Relaxed structures: P63/mmc Mg(0001) on P6/mmm MgB2(0001)

12 cells of Mg(0001) on 13 of MgB2(0001), with [01-10] along [7-5-20]; the film is strained by +1.6% and +1.6% in the plane and −0.7% along its normal. The learned potential PET-MAD placed the film on the substrate, for up to three pairs of terminations. DFT then relaxed up to 6 Å on each side of the interface, with the rest of the substrate held and the rest of the film rigid, and the same atoms of each slab alone.

The interface (B104Mg112), relaxed in r2SCAN+rVV10:
216
Lattice="-3.0675 10.6262 0 -7.6688 -7.9696 0 0 0 38.4" pbc="T T F"
Mg -6.135 -5.312 7.223
Mg -7.668 -2.655 7.223
Mg -4.601 -2.655 7.223
Mg -9.202 0.002 7.223
Mg -6.135 0.002 7.223
Mg -3.067 0.002 7.223
Mg 0 0.002 7.223
Mg -7.668 2.658 7.223
Mg -4.601 2.658 7.223
Mg -1.533 2.658 7.223
Mg -6.135 5.315 7.223
Mg -3.067 5.315 7.223
Mg -4.601 7.971 7.223
B -7.669 -6.197 8.874
B -7.668 -4.427 8.875
B -4.6 -4.427 8.875
B -6.135 -3.541 8.874
B -9.201 -1.771 8.875
B -6.134 -1.771 8.875
B -3.066 -1.771 8.875
B -7.669 -0.884 8.874
B -4.601 -0.884 8.874
B -1.534 -0.884 8.874
B -7.668 0.886 8.875
B -4.6 0.886 8.875
B -1.533 0.886 8.875
B -9.203 1.772 8.874
B -6.135 1.772 8.874
B -3.068 1.772 8.874
B -9.201 3.542 8.875
B -6.134 3.542 8.875
B -3.066 3.542 8.875
B -7.669 4.429 8.874
B -4.601 4.429 8.874
B -1.534 4.429 8.874
B -4.6 6.199 8.875
B -6.135 7.085 8.874
B -3.068 7.085 8.874
B -3.066 8.855 8.875
Mg -6.135 -5.31 10.612
Mg -7.669 -2.654 10.612
Mg -4.601 -2.654 10.612
Mg -9.203 0.003 10.612
Mg -6.135 0.003 10.612
Mg -3.068 0.003 10.612
Mg 0 0.003 10.612
Mg -7.669 2.659 10.612
Mg -4.601 2.659 10.612
Mg -1.534 2.659 10.612
Mg -6.135 5.316 10.612
Mg -3.068 5.316 10.612
Mg -4.601 7.972 10.612
B -7.669 -6.199 12.3
B -7.669 -4.428 12.3
B -4.601 -4.428 12.3
B -6.135 -3.542 12.3
B -9.202 -1.771 12.3
B -6.135 -1.771 12.3
B -3.067 -1.771 12.3
B -7.669 -0.885 12.3
B -4.601 -0.885 12.3
B -1.534 -0.885 12.3
B -7.669 0.886 12.3
B -4.601 0.885 12.3
B -1.534 0.885 12.3
B -9.202 1.771 12.3
B -6.135 1.771 12.3
B -3.067 1.771 12.3
B -9.202 3.542 12.3
B -6.135 3.542 12.3
B -3.067 3.542 12.3
B -7.669 4.428 12.3
B -4.601 4.428 12.3
B -1.534 4.428 12.3
B -4.601 6.199 12.3
B -6.135 7.084 12.3
B -3.067 7.084 12.3
B -3.067 8.855 12.3
Mg -6.135 -5.313 14.046
Mg -7.669 -2.656 14.046
Mg -4.601 -2.656 14.046
Mg -9.202 0 14.046
Mg -6.135 0 14.046
Mg -3.067 0 14.046
Mg 0 0 14.046
Mg -7.669 2.657 14.046
Mg -4.601 2.657 14.046
Mg -1.534 2.657 14.046
Mg -6.135 5.313 14.046
Mg -3.067 5.313 14.046
Mg -4.601 7.97 14.046
B -7.668 -6.2 15.808
B -7.667 -4.428 15.81
B -4.601 -4.428 15.809
B -6.136 -3.543 15.81
B -9.202 -1.773 15.817
B -6.136 -1.77 15.808
B -3.07 -1.77 15.798
B -7.668 -0.888 15.813
B -4.6 -0.886 15.798
B -1.534 -0.886 15.798
B -7.67 0.887 15.815
B -4.601 0.886 15.799
B -1.534 0.884 15.8
B -9.201 1.769 15.815
B -6.134 1.771 15.808
B -3.066 1.77 15.798
B -9.203 3.543 15.812
B -6.135 3.543 15.812
B -3.066 3.541 15.808
B -7.669 4.428 15.816
B -4.602 4.429 15.814
B -1.534 4.428 15.811
B -4.601 6.196 15.813
B -6.137 7.084 15.807
B -3.068 7.084 15.813
B -3.069 8.854 15.808
Mg -6.135 -5.314 17.547
Mg -7.668 -2.659 17.548
Mg -4.602 -2.656 17.536
Mg -9.201 -0.001 17.549
Mg -6.132 0.002 17.538
Mg -3.067 -0.001 17.542
Mg -7.67 2.656 17.548
Mg -4.599 2.655 17.538
Mg -1.532 2.653 17.536
Mg -6.136 5.311 17.549
Mg -3.066 5.313 17.549
Mg -4.603 7.97 17.538
Mg -3.068 10.622 17.538
B -7.684 -6.201 19.294
B -7.66 -4.443 19.313
B -4.595 -4.433 19.307
B -6.141 -3.531 19.313
B -9.188 -1.783 19.318
B -6.117 -1.772 19.293
B -3.064 -1.763 19.256
B -7.676 -0.867 19.308
B -4.597 -0.863 19.254
B -1.572 -0.873 19.26
B -7.649 0.873 19.311
B -4.558 0.869 19.261
B -1.537 0.858 19.256
B -9.219 1.783 19.314
B -6.135 1.783 19.297
B -3.07 1.761 19.255
B -9.193 3.521 19.308
B -6.111 3.533 19.309
B -3.043 3.523 19.294
B -7.682 4.437 19.319
B -4.616 4.432 19.315
B -1.539 4.429 19.307
B -4.588 6.191 19.314
B -6.158 7.1 19.293
B -3.091 7.09 19.31
B -3.067 8.841 19.297
Mg -4.604 -2.563 20.912
Mg -0.078 -0.057 20.912
Mg -6.056 0.055 20.912
Mg -4.515 2.616 20.913
Mg -1.526 2.562 20.914
Mg -4.688 8.005 20.912
Mg -6.141 -5.33 20.954
Mg -7.658 -2.64 20.953
Mg -9.22 -0.004 20.952
Mg -7.651 2.659 20.954
Mg -6.148 5.326 20.956
Mg -3.055 5.295 20.955
Mg -3.072 0 23.033
Mg -7.72 -6.952 23.634
Mg -6.906 -3.988 23.617
Mg -3.7 -3.135 23.63
Mg -9.205 -1.768 23.595
Mg -6.097 -1.018 23.634
Mg -8.437 1.326 23.614
Mg -5.462 2.109 23.631
Mg -2.435 3.134 23.632
Mg -7.67 4.422 23.586
Mg -4.605 5.314 23.614
Mg -3.75 8.511 23.637
Mg -8.175 -5.316 26.15
Mg -5.108 -4.431 26.15
Mg -7.409 -2.217 26.15
Mg -4.341 -1.332 26.15
Mg -1.274 -0.446 26.15
Mg -9.709 -0.003 26.15
Mg -6.642 0.882 26.15
Mg -3.574 1.768 26.15
Mg -8.942 3.096 26.15
Mg -5.875 3.981 26.15
Mg -2.807 4.867 26.15
Mg -5.108 7.081 26.15
Mg -7.664 -7.089 28.727
Mg -6.897 -3.99 28.727
Mg -3.83 -3.105 28.727
Mg -9.198 -1.776 28.727
Mg -6.131 -0.891 28.727
Mg -3.063 -0.005 28.727
Mg -8.431 1.323 28.727
Mg -5.364 2.209 28.727
Mg -2.296 3.094 28.727
Mg -7.664 4.422 28.727
Mg -4.597 5.308 28.727
Mg -3.83 8.407 28.727
Mg -8.176 -5.317 31.322
Mg -5.108 -4.432 31.322
Mg -7.409 -2.218 31.322
Mg -4.341 -1.333 31.322
Mg -1.274 -0.447 31.322
Mg -9.709 -0.004 31.322
Mg -6.642 0.881 31.322
Mg -3.574 1.767 31.322
Mg -8.943 3.095 31.322
Mg -5.875 3.981 31.322
Mg -2.808 4.866 31.322
Mg -5.108 7.08 31.322

The strained slab of P63/mmc Mg(0001) alone (Mg60), relaxed in r2SCAN+rVV10:
60
Lattice="-3.0675 10.6262 0 -7.6688 -7.9696 0 0 0 24" pbc="T T F"
Mg -8.183 -5.312 6.83
Mg -5.116 -4.429 6.83
Mg -7.417 -2.215 6.832
Mg -4.349 -1.328 6.832
Mg -1.281 -0.443 6.83
Mg -9.718 -0.002 6.832
Mg -6.65 0.883 6.83
Mg -3.582 1.771 6.831
Mg -8.95 3.1 6.831
Mg -5.883 3.985 6.832
Mg -2.813 4.868 6.83
Mg -5.115 7.084 6.832
Mg -7.671 -7.084 9.424
Mg -6.903 -3.984 9.424
Mg -3.839 -3.1 9.423
Mg -9.206 -1.772 9.424
Mg -6.139 -0.884 9.426
Mg -3.071 0 9.424
Mg -8.437 1.33 9.424
Mg -5.371 2.214 9.424
Mg -2.301 3.099 9.425
Mg -7.67 4.43 9.426
Mg -4.6 5.313 9.424
Mg -3.838 8.414 9.425
Mg -8.183 -5.314 11.998
Mg -5.115 -4.429 11.998
Mg -7.416 -2.215 11.998
Mg -4.348 -1.329 11.998
Mg -1.281 -0.444 11.998
Mg -9.717 -0.001 11.998
Mg -6.649 0.884 11.998
Mg -3.582 1.77 11.998
Mg -8.95 3.098 11.998
Mg -5.882 3.984 11.998
Mg -2.815 4.869 11.998
Mg -5.115 7.083 11.998
Mg -7.672 -7.087 14.575
Mg -6.905 -3.988 14.575
Mg -3.837 -3.102 14.575
Mg -9.205 -1.774 14.575
Mg -6.138 -0.889 14.575
Mg -3.07 -0.003 14.575
Mg -8.439 1.325 14.575
Mg -5.371 2.211 14.575
Mg -2.304 3.096 14.575
Mg -7.672 4.425 14.575
Mg -4.604 5.31 14.575
Mg -3.837 8.409 14.575
Mg -8.183 -5.315 17.17
Mg -5.116 -4.43 17.17
Mg -7.416 -2.216 17.17
Mg -4.349 -1.33 17.17
Mg -1.281 -0.445 17.17
Mg -9.717 -0.002 17.17
Mg -6.649 0.883 17.17
Mg -3.582 1.769 17.17
Mg -8.95 3.097 17.17
Mg -5.882 3.983 17.17
Mg -2.815 4.868 17.17
Mg -5.116 7.082 17.17
